Relaxed structures: Fm-3m GeTe(100) on Pa-3 PtAs2(100)

2 cells of GeTe(100) on 1 of PtAs2(100), with [010] along [010]; the film is strained by +0.9% and +0.9% in the plane and +0.1% along its normal. The learned potential PET-MAD placed the film on the substrate, for up to three pairs of terminations. DFT then relaxed up to 6 Å on each side of the interface, with the rest of the substrate held and the rest of the film rigid, and the same atoms of each slab alone.

The interface (32 As, 16 Ge, 16 Pt and 16 Te atoms), relaxed in r2SCAN+rVV10:
80
Lattice="5.9958 0 0 0 5.9958 0 0 0 60.48" pbc="T T F"
As 5.226 0.824 7.465
As 3.763 3.82 7.464
Pt 3.057 0.02 8.245
Pt 5.935 3.022 8.244
As 2.292 2.333 8.702
As 0.704 5.333 8.701
As 5.29 2.29 10.456
As 3.699 5.289 10.46
Pt 2.99 2.991 11.106
Pt 0.005 5.99 11.107
As 2.287 0.707 11.796
As 0.707 3.704 11.794
As 5.299 0.697 13.406
As 3.695 3.695 13.406
Pt 2.998 0 14.103
Pt 0 2.998 14.103
As 2.301 2.301 14.8
As 0.697 5.299 14.8
As 5.299 2.301 16.404
As 3.695 5.299 16.404
Pt 0 0 17.101
Pt 2.998 2.998 17.101
As 2.301 0.697 17.798
As 0.697 3.695 17.798
As 5.299 0.697 19.402
As 3.695 3.695 19.402
Pt 2.998 0 20.099
Pt 0 2.998 20.099
As 2.301 2.301 20.796
As 0.697 5.299 20.796
As 5.299 2.301 22.4
As 3.695 5.299 22.4
Pt 0 0 23.097
Pt 2.998 2.998 23.097
As 2.301 0.697 23.794
As 0.697 3.695 23.794
As 5.293 0.706 25.393
As 3.697 3.704 25.393
Pt 2.998 0.005 26.1
Pt 5.991 3.003 26.099
As 2.298 2.307 26.773
As 0.695 5.305 26.774
As 5.276 2.289 28.403
As 3.708 5.287 28.404
Pt 2.973 2.995 29.066
Pt 0.016 5.993 29.065
As 2.308 0.719 29.748
As 0.679 3.717 29.749
Te 5.572 0.558 31.694
Te 3.405 3.556 31.695
Ge 2.924 0.215 32.18
Ge 0.054 3.211 32.182
Ge 2.752 0.177 35.102
Ge 0.144 3.176 35.09
Te 2.918 2.894 35.183
Te 5.969 5.892 35.181
Ge 2.937 2.865 38.064
Te 5.935 2.865 38.064
Te 2.937 5.863 38.064
Ge 5.935 5.863 38.064
Te 2.937 2.865 41.04
Ge 5.935 2.865 41.04
Ge 2.937 5.863 41.04
Te 5.935 5.863 41.04
Ge 2.937 2.865 44.017
Te 5.935 2.865 44.017
Te 2.937 5.863 44.017
Ge 5.935 5.863 44.017
Te 2.937 2.865 46.993
Ge 5.935 2.865 46.993
Ge 2.937 5.863 46.993
Te 5.935 5.863 46.993
Te 0.019 2.787 50.039
Te 3.017 5.785 50.039
Ge 2.857 2.938 50.149
Ge 5.855 5.935 50.149
Ge 5.81 2.991 52.811
Ge 2.812 5.989 52.811
Te 3.029 2.775 52.979
Te 0.031 5.773 52.979

The strained slab of Fm-3m GeTe(100) alone (16 Ge and 16 Te atoms), relaxed in r2SCAN+rVV10:
32
Lattice="5.9958 0 0 0 5.9958 0 0 0 34.56" pbc="T T F"
Te 5.983 2.892 6.839
Te 2.985 5.89 6.839
Ge 5.771 0.097 7.015
Ge 2.773 3.095 7.015
Ge 2.817 0.052 9.657
Ge 5.815 3.05 9.657
Te 2.978 2.899 9.769
Te 5.976 5.896 9.769
Ge 2.912 2.963 12.818
Te 5.909 2.963 12.818
Te 2.912 5.961 12.818
Ge 5.909 5.961 12.818
Te 2.912 2.963 15.794
Ge 5.909 2.963 15.794
Ge 2.912 5.961 15.794
Te 5.909 5.961 15.794
Ge 2.912 2.963 18.771
Te 5.909 2.963 18.771
Te 2.912 5.961 18.771
Ge 5.909 5.961 18.771
Te 2.912 2.963 21.747
Ge 5.909 2.963 21.747
Ge 2.912 5.961 21.747
Te 5.909 5.961 21.747
Te 5.989 2.885 24.793
Te 2.991 5.883 24.793
Ge 5.829 0.038 24.903
Ge 2.831 3.036 24.903
Ge 2.787 0.092 27.565
Ge 5.785 3.089 27.565
Te 3.003 2.873 27.733
Te 0.005 5.871 27.733
